Relaxed structures from a DFT study of SiH3(NEt2) adsorbed on Ru(0001), with a quarter layer of O in hcp hollows (2×2)

They can include metastable forms and reference structures, such as a clean host or a free molecule. Learned potentials proposed many of the starting structures, and made any amorphous part.

A slab (C4H13NO4Ru64Si), relaxed in r2SCAN+rVV10 with the first 32 atoms held:
87
Lattice="10.788 0 0 -5.394 9.3427 0 0 0 28" pbc="T T F"
Ru 0 1.557 5
Ru 2.697 1.557 5
Ru 5.394 1.557 5
Ru 8.091 1.557 5
Ru -1.349 3.893 5
Ru 1.349 3.893 5
Ru 4.045 3.893 5
Ru 6.743 3.893 5
Ru -2.697 6.229 5
Ru 0 6.229 5
Ru 2.697 6.229 5
Ru 5.394 6.229 5
Ru -4.045 8.564 5
Ru -1.349 8.564 5
Ru 1.349 8.564 5
Ru 4.045 8.564 5
Ru 1.349 0.779 7.126
Ru 4.045 0.779 7.126
Ru 6.743 0.779 7.126
Ru 9.44 0.779 7.126
Ru 0 3.114 7.126
Ru 2.697 3.114 7.126
Ru 5.394 3.114 7.126
Ru 8.091 3.114 7.126
Ru -1.349 5.45 7.126
Ru 1.349 5.45 7.126
Ru 4.045 5.45 7.126
Ru 6.743 5.45 7.126
Ru -2.697 7.786 7.126
Ru 0 7.786 7.126
Ru 2.697 7.786 7.126
Ru 5.394 7.786 7.126
Ru 0.009 1.562 9.225
Ru 5.404 1.551 9.209
Ru 1.325 3.907 9.248
Ru -2.675 6.22 9.226
Ru 2.696 6.224 9.218
Ru 2.708 1.526 9.253
Ru 8.094 1.529 9.281
Ru -1.327 3.916 9.281
Ru 4.078 3.905 9.254
Ru 6.728 3.902 9.262
Ru -0.011 6.2 9.274
Ru 5.392 6.203 9.253
Ru -4.029 8.581 9.252
Ru -1.368 8.584 9.251
Ru 1.369 8.576 9.268
Ru 4.019 8.577 9.266
Ru 2.711 3.1 11.24
Ru 8.095 3.112 11.287
Ru 0.029 3.159 11.321
Ru 5.399 3.206 11.345
Ru 1.337 5.404 11.329
Ru 4.147 5.396 11.347
Ru 6.652 5.411 11.324
Ru 5.398 7.789 11.252
Ru -2.735 7.884 11.337
Ru 1.431 0.731 11.351
Ru 6.823 0.727 11.371
Ru 9.359 0.726 11.359
Ru 3.978 0.779 11.379
Ru 0.009 7.753 11.377
Ru 2.699 7.874 11.367
Ru -1.22 5.358 11.565
H -1.137 8.57 12.383
O -0.004 1.528 12.502
O 5.428 1.611 12.515
O 2.767 6.221 12.496
O -2.826 6.276 12.477
H 7.864 3.518 13.423
H 1.339 4.727 13.691
Si -0.164 7.007 13.677
N -0.688 5.251 13.836
H 0.266 3.354 13.887
C 0.453 4.376 14.228
C 8.338 3.563 14.427
H 1.112 7.083 14.446
H 9.074 2.761 14.499
H -2.632 5.702 14.482
H -1.197 7.697 14.502
C -1.877 4.946 14.671
H 7.528 3.355 15.128
C 0.779 4.362 15.717
H -1.591 5.044 15.723
H 1.744 3.871 15.85
H 0.858 5.374 16.118
H 0.044 3.807 16.299

A slab (C4H13NO4Ru64Si), relaxed in r2SCAN+rVV10 with the first 32 atoms held:
87
Lattice="10.788 0 0 -5.394 9.3427 0 0 0 28" pbc="T T F"
Ru 0 1.557 5
Ru 2.697 1.557 5
Ru 5.394 1.557 5
Ru 8.091 1.557 5
Ru -1.349 3.893 5
Ru 1.349 3.893 5
Ru 4.045 3.893 5
Ru 6.743 3.893 5
Ru -2.697 6.229 5
Ru 0 6.229 5
Ru 2.697 6.229 5
Ru 5.394 6.229 5
Ru -4.045 8.564 5
Ru -1.349 8.564 5
Ru 1.349 8.564 5
Ru 4.045 8.564 5
Ru 1.349 0.779 7.126
Ru 4.045 0.779 7.126
Ru 6.743 0.779 7.126
Ru 9.44 0.779 7.126
Ru 0 3.114 7.126
Ru 2.697 3.114 7.126
Ru 5.394 3.114 7.126
Ru 8.091 3.114 7.126
Ru -1.349 5.45 7.126
Ru 1.349 5.45 7.126
Ru 4.045 5.45 7.126
Ru 6.743 5.45 7.126
Ru -2.697 7.786 7.126
Ru 0 7.786 7.126
Ru 2.697 7.786 7.126
Ru 5.394 7.786 7.126
Ru 0.009 1.558 9.214
Ru 5.401 1.557 9.213
Ru -2.691 6.226 9.218
Ru 2.702 6.224 9.22
Ru 2.702 1.526 9.255
Ru 8.095 1.532 9.264
Ru -1.325 3.907 9.269
Ru 1.335 3.905 9.266
Ru 4.063 3.899 9.269
Ru 6.72 3.912 9.268
Ru 0.006 6.204 9.269
Ru 5.399 6.204 9.272
Ru -4.022 8.575 9.267
Ru -1.369 8.578 9.261
Ru 1.376 8.576 9.264
Ru 4.022 8.578 9.262
Ru 8.089 3.117 11.263
Ru -0.006 7.793 11.261
Ru 5.399 7.79 11.263
Ru 1.405 0.712 11.377
Ru 4.001 0.716 11.381
Ru 6.834 0.733 11.351
Ru 9.356 0.737 11.35
Ru 2.689 3.146 11.366
Ru -0.011 3.204 11.356
Ru 5.401 3.201 11.357
Ru -1.262 5.403 11.357
Ru 1.272 5.415 11.369
Ru 4.132 5.407 11.364
Ru 6.662 5.407 11.363
Ru -2.696 7.865 11.354
Ru 2.698 7.886 11.351
H 2.754 1.714 12.378
O -0.046 1.557 12.494
O 5.459 1.551 12.501
O -2.689 6.223 12.491
O 2.712 6.274 12.489
Si 2.485 3.607 13.811
H 1.278 4.421 14.145
H -4.363 9.313 14.134
H 3.715 4.342 14.225
H 3.551 0.49 14.702
H 4.443 1.993 14.665
N 2.396 2.248 14.872
H 0.327 2.28 14.962
C 0.932 0.23 15.192
C 3.606 1.491 15.157
C 1.149 1.722 15.415
H 5.32 9.296 15.513
H -3.753 8.963 15.755
H 1.107 1.927 16.495
C 3.899 1.37 16.647
H 4.838 0.834 16.798
H 3.988 2.36 17.099
H 3.116 0.824 17.174

A slab (C4H13NO4Ru64Si), relaxed in r2SCAN+rVV10 with the first 32 atoms held:
87
Lattice="10.788 0 0 -5.394 9.3427 0 0 0 28" pbc="T T F"
Ru 0 1.557 5
Ru 2.697 1.557 5
Ru 5.394 1.557 5
Ru 8.091 1.557 5
Ru -1.349 3.893 5
Ru 1.349 3.893 5
Ru 4.045 3.893 5
Ru 6.743 3.893 5
Ru -2.697 6.229 5
Ru 0 6.229 5
Ru 2.697 6.229 5
Ru 5.394 6.229 5
Ru -4.045 8.564 5
Ru -1.349 8.564 5
Ru 1.349 8.564 5
Ru 4.045 8.564 5
Ru 1.349 0.779 7.126
Ru 4.045 0.779 7.126
Ru 6.743 0.779 7.126
Ru 9.44 0.779 7.126
Ru 0 3.114 7.126
Ru 2.697 3.114 7.126
Ru 5.394 3.114 7.126
Ru 8.091 3.114 7.126
Ru -1.349 5.45 7.126
Ru 1.349 5.45 7.126
Ru 4.045 5.45 7.126
Ru 6.743 5.45 7.126
Ru -2.697 7.786 7.126
Ru 0 7.786 7.126
Ru 2.697 7.786 7.126
Ru 5.394 7.786 7.126
Ru 0.008 1.556 9.22
Ru 5.397 1.552 9.214
Ru -2.692 6.224 9.218
Ru 2.701 6.221 9.214
Ru 2.699 1.537 9.266
Ru 8.094 1.528 9.265
Ru -1.322 3.898 9.275
Ru 1.331 3.899 9.264
Ru 4.075 3.906 9.252
Ru 6.721 3.903 9.262
Ru -0.001 6.201 9.27
Ru 5.396 6.201 9.268
Ru -4.021 8.572 9.272
Ru -1.375 8.574 9.269
Ru 1.372 8.574 9.264
Ru 4.021 8.578 9.262
Ru 9.352 0.725 11.35
Ru 8.083 3.115 11.264
Ru -0.003 7.786 11.264
Ru 5.392 7.779 11.262
Ru 2.691 7.88 11.348
Ru 1.429 0.723 11.362
Ru 3.973 0.729 11.357
Ru 6.826 0.723 11.354
Ru 2.673 3.11 11.363
Ru -0.006 3.2 11.378
Ru 5.424 3.185 11.377
Ru -1.263 5.4 11.359
Ru 1.268 5.417 11.354
Ru 4.138 5.433 11.377
Ru 6.675 5.41 11.355
Ru -2.699 7.877 11.363
H 3.908 3.751 12.397
O -0.028 1.507 12.486
O 5.423 1.505 12.504
O -2.687 6.224 12.492
O 2.683 6.268 12.487
Si 2.213 3.049 13.8
H 0.807 3.505 14.045
H 5.832 3.31 14.13
H 2.369 1.636 14.257
H 4.164 6.541 14.477
H 1.833 5.575 14.776
N 3.164 3.987 14.902
H 5.839 4.817 15.046
C 5.676 3.743 15.12
C 2.672 5.267 15.404
C 3.698 6.392 15.453
H 4.168 2.312 15.635
C 4.28 3.402 15.64
H 3.203 7.322 15.741
H 6.433 3.322 15.786
H 4.481 6.193 16.187
H 2.269 5.116 16.418
H 4.191 3.719 16.687

A slab (C4H13NO4Ru64Si), relaxed in r2SCAN+rVV10 with the first 32 atoms held:
87
Lattice="10.788 0 0 -5.394 9.3427 0 0 0 28" pbc="T T F"
Ru 0 1.557 5
Ru 2.697 1.557 5
Ru 5.394 1.557 5
Ru 8.091 1.557 5
Ru -1.349 3.893 5
Ru 1.349 3.893 5
Ru 4.045 3.893 5
Ru 6.743 3.893 5
Ru -2.697 6.229 5
Ru 0 6.229 5
Ru 2.697 6.229 5
Ru 5.394 6.229 5
Ru -4.045 8.564 5
Ru -1.349 8.564 5
Ru 1.349 8.564 5
Ru 4.045 8.564 5
Ru 1.349 0.779 7.126
Ru 4.045 0.779 7.126
Ru 6.743 0.779 7.126
Ru 9.44 0.779 7.126
Ru 0 3.114 7.126
Ru 2.697 3.114 7.126
Ru 5.394 3.114 7.126
Ru 8.091 3.114 7.126
Ru -1.349 5.45 7.126
Ru 1.349 5.45 7.126
Ru 4.045 5.45 7.126
Ru 6.743 5.45 7.126
Ru -2.697 7.786 7.126
Ru 0 7.786 7.126
Ru 2.697 7.786 7.126
Ru 5.394 7.786 7.126
Ru 0.011 1.554 9.213
Ru 5.399 1.554 9.218
Ru 1.323 3.908 9.248
Ru -2.69 6.226 9.218
Ru 2.704 6.22 9.215
Ru 2.702 1.539 9.272
Ru 8.097 1.528 9.262
Ru -1.321 3.899 9.262
Ru 4.064 3.899 9.268
Ru 6.722 3.905 9.268
Ru 0.009 6.204 9.263
Ru 5.403 6.2 9.271
Ru -4.015 8.571 9.272
Ru -1.367 8.577 9.272
Ru 1.376 8.574 9.264
Ru 4.027 8.575 9.262
Ru 6.841 0.724 11.347
Ru 9.362 0.728 11.349
Ru 8.1 3.117 11.26
Ru -1.272 5.404 11.349
Ru 0.003 7.778 11.263
Ru 5.397 7.784 11.264
Ru 1.424 0.724 11.361
Ru 3.975 0.728 11.372
Ru 2.724 3.094 11.368
Ru -0.03 3.188 11.375
Ru 5.404 3.202 11.361
Ru 1.277 5.44 11.379
Ru 4.132 5.41 11.362
Ru 6.666 5.403 11.361
Ru -2.695 7.877 11.362
Ru 2.704 7.876 11.353
H 1.487 3.808 12.38
O -0.029 1.518 12.498
O 5.459 1.537 12.48
O -2.689 6.225 12.49
O 2.731 6.271 12.508
Si 3.151 2.779 13.81
H 0.496 5.479 13.988
H 3.41 1.343 14.103
H 4.361 3.568 14.18
H 1.205 0.611 14.491
H -0.069 2.759 14.768
H 2.826 5.201 14.949
N 1.965 3.305 14.955
C 0.7 5.489 15.063
C 0.804 2.546 15.403
C 1.963 4.7 15.393
H 0.827 6.53 15.367
C 1.016 1.046 15.474
H -0.18 5.093 15.572
H 0.114 0.575 15.867
H 1.854 0.796 16.127
H 0.549 2.915 16.406
H 2.11 4.716 16.484

A slab (C4H13NO4Ru64Si), relaxed in r2SCAN+rVV10 with the first 32 atoms held:
87
Lattice="10.788 0 0 -5.394 9.3427 0 0 0 28" pbc="T T F"
Ru 0 1.557 5
Ru 2.697 1.557 5
Ru 5.394 1.557 5
Ru 8.091 1.557 5
Ru -1.349 3.893 5
Ru 1.349 3.893 5
Ru 4.045 3.893 5
Ru 6.743 3.893 5
Ru -2.697 6.229 5
Ru 0 6.229 5
Ru 2.697 6.229 5
Ru 5.394 6.229 5
Ru -4.045 8.564 5
Ru -1.349 8.564 5
Ru 1.349 8.564 5
Ru 4.045 8.564 5
Ru 1.349 0.779 7.126
Ru 4.045 0.779 7.126
Ru 6.743 0.779 7.126
Ru 9.44 0.779 7.126
Ru 0 3.114 7.126
Ru 2.697 3.114 7.126
Ru 5.394 3.114 7.126
Ru 8.091 3.114 7.126
Ru -1.349 5.45 7.126
Ru 1.349 5.45 7.126
Ru 4.045 5.45 7.126
Ru 6.743 5.45 7.126
Ru -2.697 7.786 7.126
Ru 0 7.786 7.126
Ru 2.697 7.786 7.126
Ru 5.394 7.786 7.126
Ru 2.701 1.528 9.249
Ru 0.004 1.555 9.211
Ru 5.403 1.555 9.21
Ru -2.691 6.222 9.209
Ru 2.708 6.223 9.226
Ru -4.019 8.575 9.249
Ru 8.092 1.524 9.259
Ru -1.319 3.909 9.256
Ru 1.324 3.901 9.26
Ru 4.074 3.901 9.259
Ru 6.717 3.906 9.254
Ru 0.013 6.197 9.264
Ru 5.401 6.198 9.259
Ru -1.368 8.575 9.257
Ru 1.383 8.57 9.265
Ru 4.025 8.582 9.26
Ru 1.44 0.726 11.347
Ru 3.97 0.724 11.347
Ru 2.691 3.1 11.273
Ru 8.145 3.086 11.347
Ru 0.004 7.784 11.253
Ru 5.404 7.797 11.271
Ru -2.687 7.877 11.348
Ru 6.821 0.706 11.354
Ru 9.373 0.719 11.355
Ru 0.02 3.202 11.355
Ru -1.246 5.419 11.352
Ru 1.281 5.398 11.357
Ru 4.075 5.434 11.393
Ru 2.708 7.871 11.357
Ru 5.364 3.103 11.472
Ru 6.738 5.481 11.466
H 4.016 3.758 12.443
H 5.493 6.318 12.441
O 0.029 1.541 12.485
O 2.629 6.268 12.524
O 5.385 1.351 12.56
O -2.525 6.335 12.559
H 8.383 2.975 13.021
Si 6.846 3.821 13.125
H 4.965 4.953 14.731
N 6.75 3.859 14.8
H 4.339 2.56 15.004
H -1.612 5.147 15.045
H 8.479 2.764 15.239
C 5.509 4.317 15.437
C 7.872 3.553 15.691
C 4.626 3.158 15.871
C -2.054 4.775 15.972
H 5.772 4.956 16.286
H 3.72 3.529 16.355
H -2.645 5.583 16.408
H 5.146 2.506 16.575
H 7.464 3.139 16.618
H -1.248 4.527 16.666

A slab (C4H13NO4Ru64Si), relaxed in r2SCAN+rVV10 with the first 32 atoms held:
87
Lattice="10.788 0 0 -5.394 9.3427 0 0 0 28" pbc="T T F"
Ru 0 1.557 5
Ru 2.697 1.557 5
Ru 5.394 1.557 5
Ru 8.091 1.557 5
Ru -1.349 3.893 5
Ru 1.349 3.893 5
Ru 4.045 3.893 5
Ru 6.743 3.893 5
Ru -2.697 6.229 5
Ru 0 6.229 5
Ru 2.697 6.229 5
Ru 5.394 6.229 5
Ru -4.045 8.564 5
Ru -1.349 8.564 5
Ru 1.349 8.564 5
Ru 4.045 8.564 5
Ru 1.349 0.779 7.126
Ru 4.045 0.779 7.126
Ru 6.743 0.779 7.126
Ru 9.44 0.779 7.126
Ru 0 3.114 7.126
Ru 2.697 3.114 7.126
Ru 5.394 3.114 7.126
Ru 8.091 3.114 7.126
Ru -1.349 5.45 7.126
Ru 1.349 5.45 7.126
Ru 4.045 5.45 7.126
Ru 6.743 5.45 7.126
Ru -2.697 7.786 7.126
Ru 0 7.786 7.126
Ru 2.697 7.786 7.126
Ru 5.394 7.786 7.126
Ru 0.007 1.554 9.215
Ru 5.401 1.551 9.218
Ru -2.688 6.226 9.214
Ru 2.702 6.226 9.213
Ru 2.703 1.528 9.274
Ru 8.096 1.528 9.274
Ru -1.323 3.903 9.274
Ru 1.326 3.907 9.27
Ru 4.073 3.904 9.269
Ru 6.718 3.907 9.268
Ru 0.005 6.197 9.262
Ru 5.398 6.2 9.269
Ru -4.018 8.575 9.274
Ru -1.371 8.584 9.266
Ru 1.375 8.579 9.264
Ru 4.024 8.58 9.268
Ru 2.697 3.114 11.267
Ru 8.091 3.114 11.266
Ru -0.001 7.775 11.322
Ru 5.393 7.785 11.266
Ru 2.708 7.875 11.348
Ru 1.432 0.729 11.365
Ru 3.968 0.743 11.363
Ru 6.828 0.739 11.362
Ru 9.363 0.733 11.363
Ru 0 3.199 11.363
Ru 5.393 3.206 11.362
Ru -1.273 5.386 11.357
Ru 1.28 5.391 11.353
Ru 4.131 5.402 11.36
Ru 6.661 5.406 11.359
Ru -2.703 7.875 11.356
O 0.006 1.553 12.499
O 5.396 1.568 12.502
O -2.705 6.225 12.491
O 2.709 6.231 12.491
H -0.079 7.154 12.909
H 1.376 8.998 14.078
Si 0.212 8.098 14.193
H 1.843 4.689 14.308
H -1.743 5.504 14.497
H -1.077 8.746 14.518
H -0.516 4.35 15.026
H 2.59 7.02 14.972
C 2.143 4.951 15.325
H 3.204 4.718 15.435
C -1.215 5.112 15.369
N 0.552 6.91 15.365
C 1.915 6.432 15.599
H 1.588 4.32 16.022
H -1.955 4.635 16.017
C -0.509 6.238 16.117
H -1.252 6.986 16.414
H 2.18 6.647 16.645
H -0.062 5.86 17.043

A slab (C4H13NO4Ru64Si), relaxed in r2SCAN+rVV10 with the first 32 atoms held:
87
Lattice="10.788 0 0 -5.394 9.3427 0 0 0 28" pbc="T T F"
Ru 0 1.557 5
Ru 2.697 1.557 5
Ru 5.394 1.557 5
Ru 8.091 1.557 5
Ru -1.349 3.893 5
Ru 1.349 3.893 5
Ru 4.045 3.893 5
Ru 6.743 3.893 5
Ru -2.697 6.229 5
Ru 0 6.229 5
Ru 2.697 6.229 5
Ru 5.394 6.229 5
Ru -4.045 8.564 5
Ru -1.349 8.564 5
Ru 1.349 8.564 5
Ru 4.045 8.564 5
Ru 1.349 0.779 7.126
Ru 4.045 0.779 7.126
Ru 6.743 0.779 7.126
Ru 9.44 0.779 7.126
Ru 0 3.114 7.126
Ru 2.697 3.114 7.126
Ru 5.394 3.114 7.126
Ru 8.091 3.114 7.126
Ru -1.349 5.45 7.126
Ru 1.349 5.45 7.126
Ru 4.045 5.45 7.126
Ru 6.743 5.45 7.126
Ru -2.697 7.786 7.126
Ru 0 7.786 7.126
Ru 2.697 7.786 7.126
Ru 5.394 7.786 7.126
Ru -0.002 1.557 9.223
Ru 5.407 1.551 9.214
Ru 1.335 3.883 9.238
Ru 4.069 3.896 9.246
Ru -2.681 6.226 9.213
Ru 0 6.208 9.234
Ru 2.697 6.236 9.249
Ru 5.401 6.208 9.247
Ru 2.717 1.538 9.281
Ru 8.097 1.53 9.26
Ru -1.321 3.907 9.273
Ru 6.719 3.91 9.264
Ru -4.018 8.567 9.275
Ru -1.358 8.575 9.253
Ru 1.369 8.571 9.253
Ru 4.034 8.58 9.259
Ru 6.813 0.775 11.337
Ru 9.376 0.765 11.332
Ru 2.705 3.146 11.261
Ru 8.074 3.111 11.281
Ru 1.336 5.406 11.297
Ru 4.081 5.418 11.274
Ru 6.658 5.406 11.346
Ru 5.376 7.768 11.273
Ru 1.436 0.733 11.353
Ru 3.972 0.742 11.374
Ru 0.004 3.161 11.369
Ru 5.396 3.222 11.354
Ru -1.311 5.43 11.379
Ru 0.037 7.78 11.388
Ru 2.716 7.846 11.375
Ru -2.7 7.876 11.356
H -1.414 3.856 12.402
O 0.041 1.502 12.513
O 5.396 1.603 12.495
O -2.76 6.271 12.509
H -0.451 8.279 12.857
O 1.299 5.378 13.321
H 5.239 8.14 13.284
Si 0.977 6.967 13.453
H 3.678 5.975 13.636
N 2.611 7.774 13.616
H 7.064 0.282 13.882
H 8.811 0.351 13.985
C 3.668 6.915 14.204
C 5.044 7.551 14.211
H 5.825 6.798 14.312
C 2.544 9.101 14.286
H 0.282 7.201 14.751
H 5.169 8.298 14.997
H 3.387 6.635 15.227
C 2.442 9.059 15.805
H 1.601 8.451 16.137
H 7.682 0.734 16.166
H 3.351 8.68 16.274

A slab (C4H13NO4Ru64Si), relaxed in r2SCAN+rVV10 with the first 32 atoms held:
87
Lattice="10.788 0 0 -5.394 9.3427 0 0 0 28" pbc="T T F"
Ru 0 1.557 5
Ru 2.697 1.557 5
Ru 5.394 1.557 5
Ru 8.091 1.557 5
Ru -1.349 3.893 5
Ru 1.349 3.893 5
Ru 4.045 3.893 5
Ru 6.743 3.893 5
Ru -2.697 6.229 5
Ru 0 6.229 5
Ru 2.697 6.229 5
Ru 5.394 6.229 5
Ru -4.045 8.564 5
Ru -1.349 8.564 5
Ru 1.349 8.564 5
Ru 4.045 8.564 5
Ru 1.349 0.779 7.126
Ru 4.045 0.779 7.126
Ru 6.743 0.779 7.126
Ru 9.44 0.779 7.126
Ru 0 3.114 7.126
Ru 2.697 3.114 7.126
Ru 5.394 3.114 7.126
Ru 8.091 3.114 7.126
Ru -1.349 5.45 7.126
Ru 1.349 5.45 7.126
Ru 4.045 5.45 7.126
Ru 6.743 5.45 7.126
Ru -2.697 7.786 7.126
Ru 0 7.786 7.126
Ru 2.697 7.786 7.126
Ru 5.394 7.786 7.126
Ru 5.397 1.547 9.22
Ru 8.089 1.544 9.245
Ru -1.341 3.905 9.229
Ru 1.343 3.909 9.232
Ru -2.686 6.236 9.222
Ru 2.704 6.23 9.22
Ru 4.032 8.562 9.246
Ru 2.705 1.532 9.25
Ru 0.01 1.551 9.252
Ru 4.071 3.904 9.274
Ru 6.725 3.904 9.273
Ru 0.008 6.185 9.26
Ru 5.403 6.211 9.285
Ru -4.019 8.566 9.259
Ru -1.377 8.584 9.252
Ru 1.38 8.574 9.264
Ru 3.988 0.727 11.331
Ru 9.402 0.75 11.307
Ru 2.678 3.096 11.264
Ru 8.11 3.095 11.26
Ru -0.017 7.78 11.275
Ru 5.397 7.809 11.271
Ru -2.678 7.855 11.344
Ru 1.409 0.771 11.388
Ru 6.804 0.754 11.369
Ru -0.024 3.136 11.363
Ru 5.395 3.205 11.358
Ru -1.285 5.435 11.353
Ru 1.29 5.426 11.356
Ru 4.138 5.398 11.367
Ru 6.664 5.4 11.369
Ru 2.699 7.819 11.37
H 1.293 8.516 12.396
O 5.372 1.589 12.498
H 0.029 4.554 12.486
O -2.724 6.226 12.507
O 2.755 6.176 12.52
O 9.436 0.761 13.333
Si -0.243 1.95 13.417
H 2.418 2.934 13.37
N 1.366 1.124 13.63
H 3.414 1.557 13.891
H -2.206 8.42 13.877
C 2.45 2.044 14.048
H -4.787 8.56 14.004
C -4.109 9.257 14.503
H -0.487 2.749 14.654
C -2.779 8.591 14.794
H -2.957 7.617 15.249
H 0.794 0.196 15.444
C 2.364 2.593 15.466
H -2.156 9.177 15.471
H 1.47 3.193 15.62
H 3.236 3.224 15.645
H 2.374 1.791 16.205

The free adsorbate (C4H13NSi), relaxed in r2SCAN+rVV10:
19
C4H13NSi
Si -0.284 1.714 -1.16
H -0.448 1.014 -2.469
H 0.825 2.686 -1.33
H -1.568 2.405 -0.876
C 1.725 -1.172 -0.03
C 1.428 0.248 0.444
N 0.074 0.719 0.189
C -0.994 0.071 0.943
C -1.764 -1.003 0.179
H 2.771 -1.424 0.155
H 1.531 -1.273 -1.1
H 1.111 -1.903 0.497
H 1.626 0.317 1.522
H 2.122 0.942 -0.039
H -1.703 0.836 1.28
H -0.551 -0.358 1.848
H -1.106 -1.801 -0.166
H -2.54 -1.443 0.81
H -2.255 -0.574 -0.698

A slab (C4H13NO4Ru64Si), relaxed in rev-vdW-DF2 with the first 32 atoms held:
87
Lattice="10.8452 0 0 -5.4226 9.3922 0 0 0 28.1484" pbc="T T F"
Ru 0 1.565 5.027
Ru 2.711 1.565 5.027
Ru 5.423 1.565 5.027
Ru 8.134 1.565 5.027
Ru -1.356 3.914 5.027
Ru 1.356 3.914 5.027
Ru 4.066 3.914 5.027
Ru 6.779 3.914 5.027
Ru -2.711 6.262 5.027
Ru 0 6.262 5.027
Ru 2.711 6.262 5.027
Ru 5.423 6.262 5.027
Ru -4.066 8.609 5.027
Ru -1.356 8.609 5.027
Ru 1.356 8.609 5.027
Ru 4.066 8.609 5.027
Ru 1.356 0.783 7.164
Ru 4.066 0.783 7.164
Ru 6.779 0.783 7.164
Ru 9.49 0.783 7.164
Ru 0 3.131 7.164
Ru 2.711 3.131 7.164
Ru 5.423 3.131 7.164
Ru 8.134 3.131 7.164
Ru -1.356 5.479 7.164
Ru 1.356 5.479 7.164
Ru 4.066 5.479 7.164
Ru 6.779 5.479 7.164
Ru -2.711 7.827 7.164
Ru 0 7.827 7.164
Ru 2.711 7.827 7.164
Ru 5.423 7.827 7.164
Ru 2.716 1.538 9.321
Ru 8.138 1.538 9.32
Ru 0.006 1.562 9.266
Ru 5.429 1.56 9.268
Ru -1.332 3.924 9.32
Ru 1.334 3.927 9.317
Ru 4.092 3.924 9.317
Ru 6.755 3.926 9.315
Ru 0.004 6.232 9.312
Ru 5.426 6.234 9.317
Ru -2.704 6.259 9.264
Ru 2.717 6.259 9.265
Ru -4.042 8.62 9.321
Ru -1.379 8.628 9.313
Ru 1.381 8.623 9.312
Ru 4.046 8.624 9.316
Ru 2.711 3.13 11.328
Ru 8.133 3.13 11.328
Ru 5.421 7.825 11.328
Ru 1.437 0.734 11.425
Ru 3.99 0.75 11.42
Ru 6.863 0.744 11.419
Ru 9.415 0.739 11.422
Ru -0.002 3.213 11.422
Ru 5.421 3.218 11.423
Ru -1.28 5.417 11.416
Ru 1.289 5.423 11.412
Ru 4.15 5.431 11.422
Ru 6.699 5.436 11.419
Ru -0.003 7.819 11.374
Ru -2.72 7.913 11.414
Ru 2.721 7.912 11.41
O 0.005 1.562 12.566
O 5.427 1.569 12.571
O -2.715 6.257 12.557
O 2.72 6.261 12.563
H -0.099 7.309 13.037
H 1.462 8.959 14.212
H 1.29 4.657 14.335
Si 0.202 8.189 14.356
H -1.03 8.97 14.635
H -2.153 5.978 14.816
H 2.423 6.806 15.106
H -1.13 4.626 15.343
H 2.68 4.402 15.418
C 1.658 4.807 15.362
N 0.394 6.992 15.564
C -1.666 5.52 15.689
C 1.673 6.292 15.728
H 1.026 4.222 16.044
H -2.456 5.2 16.386
C -0.732 6.516 16.379
H -1.322 7.39 16.704
H 1.996 6.405 16.781
H -0.305 6.07 17.294

A slab (C4H13NO4Ru64Si), relaxed in vdW-DF2 with the first 32 atoms held:
87
Lattice="11.1785 0 0 -5.5893 9.6809 0 0 0 29.0136" pbc="T T F"
Ru 0 1.613 5.181
Ru 2.795 1.613 5.181
Ru 5.589 1.613 5.181
Ru 8.384 1.613 5.181
Ru -1.398 4.034 5.181
Ru 1.398 4.034 5.181
Ru 4.191 4.034 5.181
Ru 6.987 4.034 5.181
Ru -2.795 6.455 5.181
Ru 0 6.455 5.181
Ru 2.795 6.455 5.181
Ru 5.589 6.455 5.181
Ru -4.191 8.874 5.181
Ru -1.398 8.874 5.181
Ru 1.398 8.874 5.181
Ru 4.191 8.874 5.181
Ru 1.398 0.807 7.384
Ru 4.191 0.807 7.384
Ru 6.987 0.807 7.384
Ru 9.782 0.807 7.384
Ru 0 3.227 7.384
Ru 2.795 3.227 7.384
Ru 5.589 3.227 7.384
Ru 8.384 3.227 7.384
Ru -1.398 5.647 7.384
Ru 1.398 5.647 7.384
Ru 4.191 5.647 7.384
Ru 6.987 5.647 7.384
Ru -2.795 8.068 7.384
Ru 0 8.068 7.384
Ru 2.795 8.068 7.384
Ru 5.589 8.068 7.384
Ru 0.006 1.61 9.542
Ru 5.595 1.609 9.543
Ru -2.789 6.451 9.542
Ru 2.801 6.451 9.542
Ru 2.8 1.58 9.611
Ru 8.388 1.58 9.61
Ru -1.368 4.047 9.608
Ru 4.223 4.047 9.608
Ru 6.957 4.05 9.605
Ru 1.37 4.05 9.603
Ru 0.004 6.42 9.605
Ru 5.593 6.42 9.608
Ru -4.161 8.887 9.611
Ru -1.427 8.893 9.606
Ru 1.428 8.888 9.607
Ru 4.164 8.891 9.605
Ru 2.795 3.228 11.668
Ru 8.382 3.228 11.668
Ru -0.002 8.063 11.706
Ru 5.587 8.066 11.668
Ru 1.493 0.752 11.781
Ru 4.1 0.766 11.773
Ru 7.089 0.76 11.772
Ru 9.695 0.758 11.779
Ru -0.002 3.325 11.775
Ru 5.588 3.328 11.783
Ru -1.305 5.578 11.768
Ru 1.315 5.586 11.764
Ru 4.289 5.591 11.782
Ru 6.895 5.596 11.779
Ru -2.806 8.17 11.77
Ru 2.807 8.171 11.766
O 0.007 1.612 12.912
O 5.597 1.601 12.914
O -2.788 6.453 12.902
O 2.797 6.457 12.909
H -0.045 7.891 13.567
H 1.417 4.628 14.681
H 1.461 9.065 15.016
Si 0.227 8.261 15.057
H -2.101 5.868 15.163
H -0.989 8.994 15.456
H -1.06 4.498 15.565
H 2.467 6.758 15.592
C 1.766 4.722 15.711
H 2.793 4.348 15.758
C -1.621 5.334 15.986
N 0.421 6.876 16.048
C 1.737 6.191 16.175
H 1.147 4.082 16.344
H -2.407 4.929 16.63
C -0.716 6.279 16.803
H 2.049 6.242 17.227
H -1.328 7.092 17.205
H -0.293 5.75 17.663
